Relaxed point defects in AlN (P63mc)

Each is one defect in a periodic cell, named by the atoms that it adds and removes. Nearby atoms may have rearranged, and its site needn't be the most stable one. Unless it was free, the lattice is the bulk crystal's, which may come from another functional.

Mg in place of one Al atom (Al31MgN32, charge +1), loosely relaxed in r2SCAN:
64
Lattice="7.7672 2.6906 -4.9786 -1.5534 8.0719 -4.9786 7.7672 2.6906 4.9786" pbc="T T T"
N 7.756 9.822 -8.079
N 4.634 9.76 -7.888
Al 6.229 8.922 -7.438
N 7.779 6.506 -5.658
N 6.239 8.986 -5.566
N 9.366 9.027 -5.584
N 4.682 6.267 -5.547
N 3.118 8.944 -5.55
N 10.955 11.74 -5.546
Mg 7.97 4.6 -5.373
Al 3.102 7.159 -4.977
Al 6.221 7.204 -4.986
Al 9.319 7.234 -4.989
Al 4.671 9.786 -5.032
Al 7.786 9.872 -5.011
Al 10.893 9.921 -4.963
Al 4.684 4.553 -4.778
Al 12.51 12.549 -4.784
N 6.434 3.718 -4.652
N 7.506 4.339 -3.254
N 1.545 4.492 -3.136
N 10.841 4.483 -3.07
N 9.294 7.129 -3.09
N 3.089 7.208 -3.081
N 6.165 7.197 -3.088
N 12.39 7.189 -3.119
N 7.767 9.839 -3.122
N 10.86 9.83 -3.073
N 4.655 9.859 -3.107
N 13.962 9.851 -3.12
N 4.551 4.521 -2.896
Al 9.29 3.525 -2.587
Al 7.691 6.276 -2.593
Al 3.028 3.564 -2.47
Al -0.007 3.664 -2.524
Al 1.565 6.278 -2.504
Al 4.617 6.329 -2.451
Al 10.875 6.274 -2.481
Al 9.309 8.935 -2.501
Al 3.106 8.992 -2.474
Al 6.207 8.991 -2.486
Al 12.427 8.958 -2.476
Al 10.831 11.595 -2.451
Al 6.058 3.498 -2.43
N 1.753 0.784 -0.672
N 9.326 3.612 -0.664
N 7.78 6.252 -0.675
N 3.065 3.567 -0.579
N 4.657 6.327 -0.579
N 10.974 6.3 -0.577
N 9.346 8.926 -0.613
N 6.223 8.99 -0.586
N 6.202 3.596 -0.44
Al 4.566 4.544 -0.065
Al 3.139 1.77 0.008
Al 7.834 4.517 -0.036
Al 10.916 4.505 -0.023
Al 6.224 7.183 -0.028
Al 9.356 7.162 -0.044
Al 7.81 9.836 -0.024
Al 6.207 3.602 1.818
N 7.81 4.502 1.927
N 10.886 4.479 1.865
Al 9.391 3.53 2.461

Mg in place of one Al atom (Al77MgN78, charge -1), relaxed in r2SCAN:
156
Lattice="10.874 2.6906 4.9786 6.2137 5.3813 -9.9573 -1.5534 8.0719 9.9573" pbc="T T T"
Al 7.762 6.283 -7.456
N 10.873 6.277 -5.566
N 4.644 6.269 -5.548
N 7.781 6.271 -5.546
Al 4.655 4.482 -4.974
Al 7.767 4.486 -4.973
Al 6.212 7.177 -5.006
Al 9.322 7.175 -4.974
Al 12.428 7.175 -4.981
N 4.662 4.48 -3.075
N 7.769 4.48 -3.073
N 6.215 7.175 -3.09
N 9.326 7.176 -3.074
N 12.427 7.175 -3.078
N 15.531 7.17 -3.073
N 7.771 9.865 -3.075
N 10.87 9.869 -3.077
N 13.974 9.867 -3.073
Al 3.104 3.585 -2.486
Al 6.214 3.586 -2.487
Al 4.663 6.278 -2.497
Al 7.766 6.279 -2.499
Al 10.877 6.275 -2.487
Al 13.983 6.278 -2.492
Al 6.213 8.968 -2.496
Al 9.322 8.969 -2.487
Al 12.428 8.971 -2.491
Al 15.539 8.972 -2.479
N 1.67 0.832 -0.624
N 3.109 3.589 -0.588
N 6.216 3.585 -0.589
N 4.664 6.279 -0.593
N 7.767 6.28 -0.599
N 10.876 6.273 -0.589
N 13.979 6.275 -0.594
N 6.214 8.966 -0.592
N 9.324 8.963 -0.59
N 12.424 8.969 -0.591
N 7.782 11.637 -0.585
N 4.663 11.66 -0.586
N 10.879 11.656 -0.586
N 13.982 11.659 -0.586
Al 3.116 1.781 -0.001
Al 4.659 4.483 -0.003
Al 7.766 4.487 -0.004
Al 10.876 4.483 0.021
Al 3.114 7.182 -0.002
Al 6.215 7.173 -0.002
Al 9.322 7.171 -0.004
Al 12.429 7.175 -0.002
Al 4.663 9.872 -0.002
Al 7.771 9.857 0.001
Al 10.874 9.862 0.003
Al 13.978 9.864 0.004
Al 6.231 12.558 -0.001
Al 9.323 12.556 0.001
Al 12.431 12.556 0.002
N 3.114 1.795 1.908
N 1.555 4.49 1.905
N 4.658 4.489 1.898
N 7.758 4.491 1.886
N 10.874 4.484 1.918
N 3.11 7.178 1.898
N 6.211 7.176 1.898
N 9.311 7.179 1.886
N 12.436 7.18 1.887
N 4.66 9.865 1.899
N 7.763 9.864 1.9
N 10.872 9.862 1.903
N 13.98 9.869 1.904
N 6.215 12.553 1.908
N 9.32 12.556 1.903
N 12.426 12.552 1.901
N 15.531 12.558 1.906
N -0.001 1.794 2.037
Al 3.102 3.588 2.487
Al 6.212 3.593 2.494
Al 9.305 3.58 2.505
Al 1.555 6.277 2.488
Al 4.659 6.279 2.492
Al 7.769 6.277 2.492
Al 10.873 6.294 2.504
Al 3.108 8.97 2.489
Al 6.212 8.969 2.491
Al 9.316 8.965 2.494
Al 12.429 8.967 2.495
Al 4.659 11.664 2.487
Al 7.764 11.661 2.49
Al 10.871 11.657 2.49
Al 13.981 11.661 2.494
Al 12.431 14.348 2.497
Al 9.321 14.353 2.491
N 9.204 3.522 4.353
N -0.003 3.607 4.409
N 3.098 3.588 4.392
N 6.183 3.588 4.391
N 1.557 6.282 4.388
N 4.656 6.281 4.392
N 7.761 6.28 4.39
N 10.873 6.41 4.352
N 3.108 8.971 4.387
N 6.211 8.97 4.391
N 9.305 8.99 4.391
N 12.441 8.993 4.392
N 4.659 11.661 4.392
N 7.764 11.662 4.391
N 10.87 11.656 4.388
N 13.983 11.665 4.393
N 12.414 14.326 4.393
Al 1.549 4.489 4.983
Al 4.647 4.485 4.98
Al 7.757 4.471 4.976
Mg 10.873 4.484 4.969
Al 3.105 7.18 4.981
Al 6.215 7.174 4.98
Al 9.326 7.186 4.975
Al 12.419 7.188 4.975
Al 1.553 9.866 4.976
Al 4.658 9.868 4.978
Al 7.762 9.873 4.981
Al 10.872 9.862 4.977
Al 12.422 12.548 4.981
Al 9.319 12.556 4.977
Al 13.966 15.247 4.976
N 0.002 7.165 6.867
N 3.106 7.178 6.882
N 6.211 7.177 6.88
N 9.315 7.18 6.883
N 1.563 9.87 6.866
N 4.664 9.866 6.876
N 7.765 9.869 6.88
N 10.874 9.866 6.878
N 9.321 12.555 6.876
N 12.425 12.551 6.881
Al 1.552 6.277 7.476
Al 4.659 6.28 7.472
Al 7.769 6.277 7.467
Al 10.872 6.273 7.478
Al 0.015 8.96 7.484
Al 3.108 8.974 7.475
Al 6.215 8.969 7.47
Al 9.32 8.965 7.466
Al 7.77 11.66 7.474
Al 10.872 11.657 7.47
N 3.137 8.969 9.372
N 6.221 8.968 9.367
N 9.322 8.972 9.364
N 7.769 11.661 9.371
N 10.873 11.658 9.368
Al 9.32 7.181 9.963
Al 4.673 9.866 9.964
Al 7.773 9.865 9.957
Al 10.875 9.863 9.956
N 7.767 9.856 11.847
N 4.666 9.868 11.863
Al 9.321 8.974 12.451
